Relaxed structures from a DFT study of an O vacancy holding one H in amorphous In-Ga-Zn oxide (In:Ga:Zn = 2:3:1)

They can include metastable forms and reference structures, such as a clean host or a free molecule. Learned potentials proposed many of the starting structures, and made any amorphous part.

A periodic cell (Ga36HIn24O101Zn12, charge +1), relaxed in HSE06:
174
Lattice="12.983 0 0 0 12.983 0 0 0 12.983" pbc="T T T"
Ga 8.986 4.376 0.125
O 8.737 10.252 0.068
O 2.901 11.718 0.074
O 0.235 4.142 0.218
Ga 4.789 12.18 0.187
In 2.039 9.848 0.261
Ga 4.973 3.63 0.498
O 5.356 9.956 0.54
Ga 9.908 8.991 0.642
In 7.571 1.088 0.829
Ga 6.345 6.247 0.904
O 6.489 12.345 0.855
O 0.265 12.657 0.885
Zn 7.186 10.559 1.039
Ga 12.052 5.333 1.064
O 12.708 7.095 1.164
Zn 1.831 3.551 1.329
O 4.179 0.502 1.433
O 8.731 3.061 1.391
O 11.6 2.304 1.51
O 3.116 8.685 1.592
O 11.313 9.767 1.592
In 2.17 12.956 1.621
O 3.714 3.457 1.839
O 6.024 4.681 1.864
O 9.259 0.247 2.005
In 2.115 6.845 1.994
O 6.33 7.629 2.043
O 9.214 8.041 2.043
Ga 4.891 8.781 1.965
O 0.788 10.049 2.036
Zn 12.191 11.479 2.014
Ga 10.026 1.944 2.224
O 1.579 1.824 2.334
Ga 12.361 8.474 2.438
O 1.375 4.993 2.542
Ga 12.754 1.687 2.748
O 6.711 1.777 2.723
O 11.491 5.168 2.805
Ga 5.226 0.795 2.885
O 7.766 10.621 2.968
In 7.641 3.576 3.285
O 3.77 6.614 3.293
Ga 9.042 11.978 3.342
O 12.226 0.053 3.4
In 4.455 4.681 3.399
O 0.864 7.874 3.474
Ga 9.398 9.115 3.516
O 2.442 11.879 3.461
O 8.403 5.458 3.569
Zn 7.214 6.996 3.647
Ga 0.03 4.652 3.717
O 5.122 9.337 3.72
Ga 1.606 10.189 3.664
O 9.542 2.488 3.901
O 5.344 12.175 3.879
O 11.146 8.185 3.993
O 10.214 10.712 3.967
In 10.206 6.274 4.059
Ga 6.312 10.652 4.121
Zn 2.154 2.385 4.209
O 0.065 2.907 4.151
O 4.069 1.308 4.33
Ga 3.67 12.454 4.702
O 6.068 3.958 4.769
O 8.388 8.163 4.776
O 8.472 12.884 4.839
O 0.246 10.768 4.865
O 3.304 3.853 4.994
In 4.144 7.9 4.986
O 2.478 9.272 5.01
O 5.923 6.678 5.132
O 0.448 5.64 5.216
Ga 9.619 1.287 5.276
Ga 1.039 7.457 5.255
Zn 11.523 9.872 5.338
In 12.938 12.835 5.362
O 1.511 1.193 5.676
O 10.855 5.204 5.713
In 5.214 2.326 5.891
O 6.881 10.604 5.863
O 11.056 0.457 6.081
O 2.604 6.853 6.098
Ga 2.817 5.047 6.308
Ga 7.497 12.264 6.345
Ga 6.231 5.248 6.375
In 7.06 8.307 6.426
O 0.056 8.537 6.414
O 3.446 11.775 6.359
O 8.937 2.489 6.485
O 6.452 0.788 6.612
Ga 10.078 3.889 6.706
Ga 12.653 4.813 6.677
In 1.576 10.251 6.679
O 4.975 8.525 6.899
O 10.666 10.644 7.005
Ga 1.879 2.193 7.15
O 11.808 3.23 7.133
O 1.548 4.034 7.198
O 3.712 1.734 7.294
O 4.408 5.37 7.331
O 0.553 11.933 7.258
O 6.278 3.509 7.386
O 7.33 6.411 7.378
Ga 10.604 12.416 7.584
O 8.734 12.692 7.695
Ga 3.875 12.913 7.78
O 10.414 7.904 7.906
O 12.758 6.081 8.009
Ga 12.244 7.843 7.952
Zn 4.571 10.18 7.97
In 7.798 1.695 8.064
O 7.962 9.189 8.138
O 9.569 4.687 8.202
Zn 9.111 6.513 8.249
O 2.71 9.535 8.241
Ga 9.771 9.601 8.219
O 5.312 11.931 8.429
In 4.054 7.333 8.472
O 1.094 1.744 8.803
O 11.773 0.161 8.864
In 11.754 2.245 8.942
Ga 0.78 12.679 8.915
In 5.124 4.163 9.011
O 12.765 9.035 9.245
O 2.705 12.682 9.153
O 9.605 2.068 9.377
O 5.226 9.031 9.522
O 2.269 7.018 9.571
In 0.719 5.467 9.746
Ga 7.063 9.438 9.704
O 6.628 1.248 9.755
H 4.559 1.743 9.929
Zn 8.954 4.166 9.869
O 10.014 10.296 9.866
O 4.039 2.553 9.995
O 4.908 6.026 9.998
In 1.736 8.978 10.01
Ga 6.08 12.472 10.037
O 6.913 4.246 10.133
O 12.463 3.735 10.194
Ga 2.145 2.485 10.262
O 9.128 6.189 10.367
O 7.294 11.144 10.4
O 2.269 4.317 10.461
O 0.801 11.774 10.559
In 6.961 6.254 10.917
Zn 2.934 11.767 10.89
O 12.36 6.495 10.968
In 11.764 9.768 10.968
O 7.127 8.31 11.143
Ga 9.72 1.669 11.194
Zn 6.846 2.599 11.16
O 4.785 12.425 11.335
Ga 10.575 6.575 11.444
O 3.199 9.688 11.368
In 9.141 11.447 11.446
O 11.507 1.62 11.58
O 8.915 3.272 11.639
O 1.217 1.787 11.688
In 5.082 8.823 11.713
In 3.663 5.394 11.826
Ga 12.753 3.004 11.869
O 0.615 9.132 11.901
In 12.71 12.896 11.938
O 8.644 0.455 11.983
O 11.185 11.502 11.953
O 10.613 8.301 12.07
Zn 0.515 7.212 12.337
O 5.219 6.875 12.532
O 7.701 5.64 12.831
O 6.15 2.345 12.873
O 10.55 5.348 12.925
O 2.237 6.512 12.867

A periodic cell (Ga36HIn24O101Zn12, charge +1), relaxed in r2SCAN:
174
Lattice="12.983 0 0 0 12.983 0 0 0 12.983" pbc="T T T"
O 10.531 5.512 0.012
O 2.894 11.745 0.006
Ga 9.033 4.427 0.143
O 8.718 10.226 0.056
O 0.215 4.173 0.204
In 2.029 9.862 0.25
Ga 4.803 12.077 0.221
Ga 4.956 3.686 0.481
O 5.338 10.034 0.539
Ga 9.918 8.987 0.626
In 7.538 1.174 0.726
O 6.511 12.382 0.846
Ga 6.341 6.266 0.887
O 0.26 12.661 0.891
Ga 12.06 5.386 1.073
Zn 7.212 10.604 1.051
O 12.754 7.138 1.173
Zn 1.812 3.566 1.307
O 4.189 0.475 1.403
O 8.71 3.072 1.361
O 11.586 2.302 1.454
O 3.118 8.729 1.609
O 11.295 9.79 1.596
In 2.17 12.976 1.6
O 3.695 3.458 1.818
O 6.01 4.698 1.851
O 9.226 0.253 1.971
In 2.104 6.864 1.986
O 6.36 7.674 2.007
O 9.242 8.026 2.041
Ga 4.895 8.799 1.967
O 0.774 10.056 2.021
Zn 12.161 11.496 2.011
Ga 10.009 1.933 2.184
O 1.564 1.844 2.327
Ga 12.371 8.513 2.442
O 1.365 4.997 2.541
O 6.667 1.829 2.64
Ga 12.728 1.692 2.719
O 11.478 5.196 2.807
Ga 5.226 0.795 2.865
O 7.78 10.608 2.965
In 7.644 3.572 3.295
O 3.786 6.626 3.263
Ga 9.04 12.003 3.325
O 12.178 0.063 3.38
In 4.449 4.674 3.402
O 2.454 11.871 3.432
O 8.39 5.467 3.527
O 0.883 7.904 3.489
Ga 9.405 9.141 3.496
Zn 7.199 6.995 3.626
Ga 1.622 10.171 3.645
Ga 0.01 4.648 3.712
O 5.145 9.33 3.725
O 9.545 2.488 3.874
O 5.353 12.18 3.872
O 11.165 8.223 4
O 10.217 10.743 3.965
O 0.024 2.898 4.145
In 10.181 6.315 4.065
Ga 6.322 10.658 4.121
Zn 2.129 2.383 4.205
O 4.051 1.309 4.305
Ga 3.663 12.453 4.695
O 6.066 3.944 4.8
O 8.424 8.127 4.758
O 0.252 10.767 4.836
O 8.425 12.899 4.821
O 3.28 3.841 4.986
In 4.142 7.886 4.98
O 2.514 9.29 5.007
O 5.931 6.649 5.127
O 0.436 5.628 5.218
Ga 9.598 1.288 5.261
Ga 1.03 7.441 5.263
Zn 11.535 9.864 5.324
In 12.91 12.831 5.345
O 1.493 1.192 5.668
O 10.828 5.208 5.722
In 5.194 2.311 5.897
O 6.895 10.583 5.862
O 11.029 0.46 6.081
O 2.6 6.837 6.105
Ga 2.789 5.023 6.314
Ga 7.481 12.264 6.349
Ga 6.21 5.229 6.426
In 7.067 8.305 6.401
O 0.05 8.543 6.4
O 3.433 11.791 6.361
O 8.882 2.48 6.457
O 6.394 0.755 6.642
Ga 10.033 3.876 6.7
Ga 12.619 4.801 6.676
In 1.585 10.262 6.666
O 4.982 8.496 6.885
O 10.662 10.638 6.968
Ga 1.847 2.169 7.165
O 11.757 3.236 7.167
O 1.511 4.015 7.207
O 0.53 11.929 7.243
O 3.688 1.738 7.31
O 4.385 5.299 7.347
O 7.263 6.432 7.442
O 6.28 3.476 7.453
Ga 10.574 12.405 7.581
O 8.706 12.675 7.708
Ga 3.885 12.916 7.805
O 10.413 7.899 7.91
Ga 12.246 7.85 7.943
Zn 4.556 10.117 7.943
O 12.766 6.09 7.994
In 7.759 1.724 8.106
O 9.386 4.678 8.147
O 7.98 9.17 8.128
Zn 9.088 6.533 8.235
O 2.716 9.477 8.209
Ga 9.784 9.609 8.206
O 5.29 11.834 8.396
In 4.104 7.254 8.469
O 1.076 1.709 8.827
O 11.749 0.12 8.865
Ga 0.751 12.648 8.914
In 11.749 2.208 8.978
In 5.034 3.977 9.069
O 12.796 9.048 9.216
O 2.688 12.598 9.151
O 9.578 2.066 9.352
O 5.24 8.95 9.512
In 0.709 5.458 9.738
O 2.347 6.975 9.652
Ga 7.082 9.345 9.697
O 6.649 1.108 9.77
O 10.053 10.371 9.825
Zn 9.083 4.147 9.887
Ga 6.142 12.345 9.938
O 4.018 2.419 10.049
O 4.995 5.917 9.98
In 1.772 8.959 9.998
O 12.423 3.767 10.189
O 6.956 4.092 10.237
Ga 2.179 2.462 10.289
O 9.131 6.21 10.336
O 2.25 4.313 10.465
O 7.277 11.029 10.451
O 0.743 11.729 10.556
In 6.983 6.23 10.883
O 12.349 6.525 10.941
In 11.816 9.842 10.932
Zn 2.925 11.777 10.891
H 6.952 3.566 11.06
Zn 5.311 1.591 11.191
Ga 9.66 1.697 11.181
O 7.154 8.277 11.178
O 3.234 9.737 11.346
Ga 10.569 6.627 11.433
O 4.859 12.568 11.351
O 11.498 1.612 11.479
In 9.152 11.448 11.451
O 9.225 3.406 11.645
O 1.196 1.797 11.715
In 5.097 8.824 11.712
In 3.627 5.424 11.788
Ga 12.712 3.018 11.861
O 0.636 9.13 11.877
In 12.698 12.922 11.938
O 8.656 0.45 11.993
O 10.628 8.362 12.029
O 11.181 11.504 12.016
Zn 0.501 7.218 12.314
O 5.18 6.888 12.538
O 6.102 2.421 12.707
O 7.675 5.618 12.806
O 2.227 6.557 12.857

A periodic cell (Ga36HIn24O101Zn12, charge +1), relaxed in HSE06:
174
Lattice="12.983 0 0 0 12.983 0 0 0 12.983" pbc="T T T"
O 10.52 5.509 0.027
O 2.907 11.733 0.016
Ga 9.026 4.422 0.148
O 8.74 10.253 0.053
O 0.196 4.148 0.218
In 2.037 9.861 0.245
Ga 4.804 12.081 0.21
Ga 4.963 3.669 0.497
O 5.345 10.021 0.531
Ga 9.928 9.011 0.632
In 7.536 1.165 0.719
O 6.514 12.38 0.799
Ga 6.326 6.26 0.891
O 0.284 12.647 0.864
Zn 7.217 10.606 1.039
Ga 12.055 5.374 1.071
O 12.743 7.123 1.172
Zn 1.814 3.56 1.317
O 4.191 0.457 1.412
O 8.703 3.068 1.364
O 11.566 2.276 1.487
O 3.131 8.694 1.556
O 11.322 9.78 1.604
In 2.175 12.969 1.599
O 3.703 3.453 1.834
O 6.004 4.695 1.857
O 9.21 0.249 1.991
In 2.11 6.858 1.983
O 6.336 7.652 2.019
O 9.217 8.059 2.023
Ga 4.894 8.797 1.962
O 0.805 10.053 2.021
Zn 12.201 11.488 2.003
Ga 9.987 1.926 2.201
O 1.565 1.83 2.319
Ga 12.364 8.485 2.447
O 1.368 5.001 2.537
O 6.665 1.826 2.624
Ga 12.734 1.688 2.726
O 11.489 5.183 2.808
Ga 5.224 0.801 2.868
O 7.748 10.623 2.962
In 7.631 3.572 3.286
O 3.777 6.619 3.265
Ga 9.02 11.987 3.33
O 12.226 0.049 3.38
In 4.443 4.676 3.405
O 2.45 11.887 3.437
O 8.393 5.459 3.535
O 0.872 7.889 3.479
Ga 9.389 9.113 3.506
Zn 7.191 6.984 3.64
Ga 0.024 4.649 3.71
O 5.122 9.332 3.719
Ga 1.614 10.196 3.654
O 9.51 2.482 3.884
O 5.346 12.184 3.869
O 11.137 8.184 3.991
O 10.186 10.715 3.967
O 0.041 2.903 4.134
In 10.193 6.268 4.069
Ga 6.303 10.656 4.122
Zn 2.137 2.384 4.201
O 4.072 1.317 4.315
Ga 3.665 12.468 4.691
O 6.063 3.936 4.793
O 8.376 8.147 4.763
O 0.242 10.771 4.842
O 8.433 12.889 4.828
O 3.281 3.856 4.981
In 4.129 7.886 4.976
O 2.496 9.292 5.002
O 5.906 6.644 5.129
O 0.403 5.638 5.216
Ga 9.588 1.287 5.269
Ga 1.018 7.442 5.254
Zn 11.516 9.877 5.319
In 12.922 12.84 5.347
O 1.492 1.202 5.667
O 10.814 5.197 5.735
In 5.215 2.311 5.907
O 6.875 10.594 5.861
O 11.032 0.451 6.056
O 2.591 6.832 6.067
Ga 2.797 5.031 6.311
O 3.429 11.803 6.347
Ga 7.484 12.264 6.346
Ga 6.199 5.237 6.422
In 7.047 8.307 6.41
O 0.048 8.541 6.4
O 8.904 2.468 6.488
O 6.425 0.771 6.644
Ga 10.035 3.876 6.728
Ga 12.622 4.805 6.683
In 1.572 10.266 6.657
O 4.964 8.481 6.892
O 10.664 10.639 6.984
Ga 1.863 2.18 7.156
O 11.76 3.247 7.181
O 1.516 4.021 7.186
O 0.541 11.94 7.236
O 3.699 1.733 7.292
O 6.273 3.499 7.444
O 4.379 5.315 7.356
O 7.266 6.438 7.418
Ga 10.59 12.412 7.566
O 8.721 12.671 7.696
Ga 3.881 12.913 7.791
O 10.412 7.904 7.913
Ga 12.243 7.852 7.941
O 12.763 6.091 8.002
Zn 4.535 10.112 7.952
In 7.787 1.692 8.117
O 7.972 9.166 8.131
O 9.391 4.685 8.166
Zn 9.083 6.536 8.243
O 2.683 9.544 8.219
Ga 9.776 9.608 8.21
O 5.284 11.836 8.39
In 4.129 7.243 8.49
O 11.765 0.142 8.839
O 1.095 1.729 8.815
Ga 0.771 12.669 8.901
In 11.759 2.216 8.978
In 5.061 4.001 9.067
O 2.698 12.629 9.143
O 12.789 9.024 9.237
O 9.592 2.067 9.367
O 5.235 8.949 9.514
O 2.344 7 9.603
In 0.705 5.476 9.744
Ga 7.075 9.354 9.698
O 6.655 1.098 9.759
O 10.04 10.341 9.839
Zn 9.072 4.152 9.901
Ga 6.131 12.341 9.932
O 4.029 2.474 10.044
O 5.008 5.919 9.987
In 1.773 8.963 9.989
O 12.442 3.76 10.182
Ga 2.187 2.492 10.273
O 6.957 4.107 10.256
O 9.123 6.216 10.358
O 7.284 11.04 10.434
O 2.241 4.342 10.473
O 0.769 11.771 10.549
In 6.981 6.24 10.912
In 11.802 9.808 10.938
Zn 2.915 11.788 10.886
O 12.348 6.505 10.966
H 6.941 3.583 11.074
Zn 5.313 1.597 11.169
Ga 9.686 1.704 11.193
O 7.131 8.284 11.173
O 3.234 9.731 11.34
O 4.853 12.575 11.34
In 9.161 11.454 11.443
O 11.522 1.608 11.487
Ga 10.567 6.621 11.452
O 1.222 1.814 11.697
O 9.24 3.405 11.655
In 5.083 8.817 11.714
Ga 12.74 3.014 11.848
In 3.635 5.392 11.816
O 0.648 9.135 11.871
In 12.701 12.913 11.928
O 8.688 0.453 12
O 10.632 8.354 12.045
O 11.196 11.495 11.976
Zn 0.509 7.225 12.325
O 5.185 6.886 12.53
O 6.095 2.407 12.708
O 7.663 5.607 12.817
O 2.224 6.519 12.862
